Relaxed crystal structures

Cu2HgGeTeS3 (Cm), relaxed in r2SCAN+rVV10:
{"group": "Cm", "cell": {"a": 8.016, "b": 7.968, "c": 6.656, "beta": 125.65}, "sites": [["Cu", "4b", 0, 0.2223, 0], ["Hg", "2a", 0.4871, 0, 0.4688], ["Ge", "2a", 0.9608, 0, 0.4617], ["Te", "2a", 0.3534, 0, 0.7643], ["S", "2a", 0.8799, 0, 0.7354], ["S", "4b", 0.3453, 0.2752, 0.2035]]}

Tl2Cu2GeSe4 (Fmm2), relaxed in r2SCAN+rVV10:
{"group": "Fmm2", "cell": {"a": 10.885, "b": 11.661, "c": 6.62}, "sites": [["Tl", "8b", 0.25, 0.25, 0], ["Cu", "8d", 0.1201, 0, 0.0825], ["Ge", "4a", 0, 0, 0.5107], ["Se", "8c", 0, 0.1535, 0.2691], ["Se", "8d", 0.1722, 0, 0.7329]]}

Tl2Cu2GeSe4 (Ibam), relaxed in r2SCAN+rVV10:
{"group": "Ibam", "cell": {"a": 5.411, "b": 11.525, "c": 13.652}, "sites": [["Tl", "8j", 0.2466, 0.3761, 0], ["Cu", "8g", 0, 0.2689, 0.25], ["Ge", "4a", 0, 0, 0.25], ["Se", "16k", 0.2313, 0.1217, 0.1438]]}

CuInGeS4 (I-4), relaxed in r2SCAN+rVV10:
{"group": "I-4", "cell": {"a": 5.285, "c": 10.611}, "sites": [["Ge", "2a", 0, 0, 0], ["In", "2b", 0, 0, 0.5], ["Cu", "2c", 0, 0.5, 0.25], ["S", "8g", 0.2384, 0.2198, 0.1356]]}

K2Cu2GeSe4 (Ibam), relaxed in r2SCAN+rVV10:
{"group": "Ibam", "cell": {"a": 5.469, "b": 11.657, "c": 13.495}, "sites": [["K", "8j", 0.2299, 0.3768, 0], ["Cu", "8g", 0, 0.2703, 0.25], ["Ge", "4a", 0, 0, 0.25], ["Se", "16k", 0.2279, 0.1233, 0.1442]]}
